Relaxed surfaces of K15Ga7Al8F3O28NH2 (P1)

Miller indices refer to the conventional cell with roughly a = 5.5 Å, b = 11.1 Å, c = 15.7 Å, alpha = 89.5°, beta = 89.9°, gamma = 90.2°. A slab's termination, or an adsorbate's site, needn't be the most stable one. Unless it was free, the lattice is the bulk crystal's, which may come from another functional.

A (01-1) slab (16 Al, 6 F, 14 Ga, 4 H, 30 K, 2 N and 56 O atoms), relaxed in r2SCAN with the first 64 atoms held:
128
Lattice="5.4721 0 0 0.0083 19.2823 0 0 0 32.927" pbc="T T F"
O 1.528 2.436 12.367
Ga 1.378 4.271 12.36
O 2.484 9.6 12.431
O 4.46 16.918 12.414
Ga 4.039 18.714 12.414
O 3.024 5.039 12.538
Al 4.136 8.984 12.458
Al 1.148 13.713 12.581
O 2.379 14.984 12.595
O 2.232 18.87 12.762
O 5.153 10.302 13.051
O 4.383 7.475 13.309
O 5.134 14.289 13.339
Al 3.873 15.521 13.363
Ga 1.275 0.999 13.501
O 1.779 12.369 13.536
O 4.989 0.438 13.619
O 0.191 4.91 13.604
Ga 1.419 10.549 13.587
Al 4.121 5.794 13.692
K 1.007 17.03 14.447
K 4.053 2.765 14.639
K 4.121 12.068 14.758
K 1.249 7.299 14.999
O 3.597 16.044 15.044
O 1.824 1.527 15.173
O 3.493 5.544 15.314
N 1.835 9.936 15.331
H 2.786 9.629 15.496
K 1.275 13.84 15.702
K 3.733 18.809 15.802
K 1.252 4.123 15.937
H 1.507 10.386 16.176
Ga 1.107 1.034 16.814
Ga 3.959 15.574 16.785
O 0.877 18.489 16.751
O 4.967 1.882 16.965
Al 3.851 5.736 17.021
O 3.526 13.767 17.005
O 0.059 6.204 17.255
O 0.253 15.658 17.319
F 0.226 12.079 17.458
O 3.508 4.202 17.822
O 2.785 6.89 17.806
Ga 1.21 17.126 17.934
O 2.991 16.614 17.959
O 2.313 1.58 18.088
Al 3.82 2.515 18.143
F 3.169 11.234 18.074
Al 4.189 12.615 18.094
F 0.846 8.816 18.18
Al 1.135 7.095 18.28
K 3.862 8.928 18.984
K 1.543 14.028 19.121
K 1.028 4.002 19.24
K 3.932 18.862 19.184
O 0.732 17.643 19.638
O 4.514 2.283 19.74
O 4.416 13.093 19.721
O 0.815 6.735 19.942
K 1.269 10.659 20.01
K 4.219 15.746 20.267
K 3.73 5.733 20.38
K 1.284 0.964 20.527
O 0.862 5.624 7.927
O 5.069 8.414 8.024
K 3.992 15.65 7.997
O 3.483 0.774 8.084
Ga 0.981 7.353 8.232
Ga 4.004 2.441 8.315
O 0.105 12.612 8.252
Al 3.985 12.134 8.483
O 0.258 2.699 8.559
F 5.451 17.977 8.616
O 2.847 13.36 8.718
Ga 1.193 4.205 9.016
F 0.859 15.197 8.961
O 2.951 3.632 9.099
O 2.371 8.008 9.138
O 3.573 10.625 9.082
Al 3.887 8.905 9.207
Al 1.193 13.532 9.246
F 2.888 17.621 9.198
Al 4.091 18.837 9.15
K 3.904 5.888 10.028
K 1.465 0.88 10.076
K 1.069 10.375 10.121
O 4.361 0.181 10.735
O 0.732 4.787 10.707
O 4.574 8.587 10.786
O 0.927 13.143 10.921
K 1.248 16.8 10.998
K 4.237 2.782 11.469
K 3.775 12.368 11.59
K 1.329 7.322 11.651
O 4.38 10.544 21.318
Ga 1.386 17.21 21.32
Al 4.078 2.598 21.431
O 2.47 3.346 21.414
Ga 4 12.36 21.364
O 1.36 15.366 21.39
O 3.096 17.845 21.472
Al 1.05 7.356 21.557
O 2.278 8.609 21.62
O 2.206 12.548 21.74
O 5.119 3.887 22.09
O 4.135 1.101 22.325
O 5.038 7.959 22.306
Al 3.771 9.223 22.362
Ga 1.376 4.194 22.597
Ga 1.263 13.953 22.58
O 0.282 17.991 22.569
O 1.604 6.051 22.663
O 4.996 13.223 22.661
Al 4.095 18.649 22.722
K 0.873 10.819 23.149
K 4.14 5.784 23.542
K 4.008 15.668 23.482
K 1.525 0.808 23.855
O 3.431 9.734 24.001
O 1.812 14.365 24.249
O 3.456 18.233 24.278
H 2.816 3.276 24.448
N 1.842 3.55 24.359
K 1.512 8.101 24.451
K 3.471 12.381 24.614
K 1.325 16.938 24.824
H 1.613 4.116 25.168

A (011) slab (16 Al, 6 F, 14 Ga, 4 H, 30 K, 2 N and 56 O atoms), relaxed in r2SCAN with the first 72 atoms held:
128
Lattice="5.4721 0 0 -0.0434 19.1035 0 0 0 34.2522" pbc="T T F"
K 4.185 18.184 12.146
K 1.241 13.241 12.368
K 1.243 3.884 12.52
K 3.722 8.611 12.534
O 3.492 14.441 12.884
O 1.476 19.056 12.879
O 1.744 10.703 13.006
O 3.5 5.682 13.093
K 4.045 2.2 13.35
K 1.508 16.517 13.366
K 4.087 11.746 13.708
K 1.02 6.945 13.769
Al 4.155 15.067 14.341
O 4.382 16.76 14.45
Ga 1.267 0.524 14.619
F 0.191 14.286 14.625
O 1.816 2.276 14.697
Ga 1.385 10.125 14.734
Al 3.812 5.405 14.789
O 5.119 9.537 14.781
O 4.959 4.081 14.978
O 4.98 0.442 15.186
O 2.45 8.713 15.228
O 2.305 5.031 15.648
O 4.505 6.824 15.554
F 3.135 14.574 15.63
Ga 1.098 3.647 15.723
Ga 3.979 18.069 15.717
O 2.172 18.449 15.69
Al 4.102 8.527 15.815
H 1.473 12.501 15.776
N 1.801 11.553 15.908
H 2.752 11.602 16.253
K 3.717 2.179 16.791
K 1.234 16.196 16.835
K 1.275 7.111 17.063
O 0.86 2.961 17.417
O 4.4 17.452 17.404
O 4.349 8.808 17.525
K 3.915 5.375 17.902
F 0.812 13.844 17.938
K 0.99 0.296 17.996
K 3.828 14.637 18.109
K 1.215 10.335 18.271
Al 3.814 17.863 19.041
O 3.58 0.518 19.128
Ga 1.193 3.604 19.104
O 0.716 5.382 19.203
Al 4.087 8.592 19.236
O 2.319 16.958 19.283
O 2.99 7.248 19.548
O 2.975 3.452 19.593
O 2.75 12.832 19.619
Al 1.101 13.346 19.589
O 0.157 8.205 20.035
O 3.459 10.029 20.027
O 0.025 12.078 20.073
Ga 3.943 1.992 20.167
Ga 1.344 6.817 20.208
O 5.074 17.417 20.19
O 0.237 2.523 20.272
Al 3.816 11.698 20.433
O 0.781 14.784 20.498
Al 1.088 16.508 20.471
K 4.202 5.322 21.201
K 1.258 0.379 21.423
K 1.217 10.126 21.575
K 3.696 14.852 21.589
O 3.51 1.579 21.939
O 1.494 6.194 21.934
O 3.474 11.923 22.148
O 1.719 16.944 22.061
K 1.284 10.036 7.92
K 4.083 19.085 8.419
O 4.44 2.445 8.531
O 4.502 11.049 8.474
F 0.944 7.548 8.775
K 1.374 3.581 8.927
K 3.967 8.422 9.13
K 0.853 13.04 9.128
Al 3.827 11.552 9.992
O 3.44 13.324 10.087
O 0.619 18.281 10.115
Al 4.143 2.386 10.211
O 2.267 10.75 10.242
Ga 1.199 16.643 10.364
Al 1.133 7.083 10.485
O 3.07 0.989 10.601
O 2.801 6.663 10.597
O 2.927 16.316 10.607
O 0.19 15.256 10.895
O 3.441 3.799 10.993
O 0.044 5.832 10.961
O 0.168 1.984 11.126
Ga 3.849 14.772 11.066
Ga 1.392 0.663 11.162
O 0.708 8.565 11.309
O 5.055 11.26 11.259
Al 3.839 5.461 11.371
Al 1.052 10.28 11.434
K 3.964 8.464 22.383
K 1.49 3.559 22.606
K 1.009 12.95 22.895
K 3.977 18.113 23.229
Al 4.177 2.111 23.435
O 4.386 3.826 23.513
F 0.236 1.348 23.589
Ga 1.217 6.749 23.693
O 1.827 8.439 23.822
O 5.046 10.327 23.781
Al 3.796 11.531 23.848
O 5.03 15.683 23.832
Ga 1.299 16.326 23.75
O 4.892 6.695 24.172
O 2.321 14.854 24.233
Ga 3.833 5.296 24.356
Al 3.961 14.547 24.489
O 2.28 11.18 24.598
F 3.223 1.467 24.658
O 2.114 5.455 24.682
O 4.479 12.961 24.742
H 1.426 18.671 24.728
Ga 1.03 9.801 24.814
N 1.736 17.724 24.915
H 1.587 17.558 25.9
K 3.704 8.726 26.144
O 0.658 9.641 26.542
K 0.928 12.173 26.599
